Relaxed crystal structures

Na3CoAl2O6 (P-3m1), relaxed in r2SCAN+U:
{"group": "P-3m1", "cell": {"a": 2.87, "c": 15.746}, "sites": [["Na", "1a", 0, 0, 0], ["Na", "2d", "1/3", "2/3", 0.3352], ["Co", "1b", 0, 0, 0.5], ["Al", "2d", "1/3", "2/3", 0.8324], ["O", "2c", 0, 0, 0.2311], ["O", "2d", "1/3", "2/3", 0.1041], ["O", "2d", "1/3", "2/3", 0.5632]]}

NaCo3O6 (Cmcm), relaxed in r2SCAN+U:
{"group": "Cmcm", "cell": {"a": 8.408, "b": 4.844, "c": 11.194}, "sites": [["Na", "4c", 0, 0.6758, 0.25], ["Co", "4a", 0, 0, 0], ["Co", "8e", 0.3328, 0, 0], ["O", "8f", 0, 0.3391, 0.0857], ["O", "16h", 0.333, 0.3305, 0.0857]]}

NaCo2O4 (Pmma), relaxed in r2SCAN+U:
{"group": "Pmma", "cell": {"a": 10.938, "b": 2.839, "c": 4.825}, "sites": [["Na", "2e", 0.25, 0, 0.6874], ["Co", "2a", 0, 0, 0], ["Co", "2d", 0, 0.5, 0.5], ["O", "4i", 0.0884, 0, 0.3394], ["O", "4j", 0.0895, 0.5, 0.829]]}

Na2Co5O10 (C2/m), relaxed in r2SCAN+U:
{"group": "C2/m", "cell": {"a": 4.839, "b": 14.075, "c": 5.79, "beta": 106.81}, "sites": [["Na", "4g", 0, 0.1134, 0], ["Co", "2c", 0, 0, 0.5], ["Co", "4h", 0, 0.2003, 0.5], ["Co", "4h", 0, 0.4002, 0.5], ["O", "4i", 0.2654, 0, 0.3221], ["O", "8j", 0.2209, 0.1005, 0.6733], ["O", "8j", 0.2286, 0.2996, 0.6727]]}
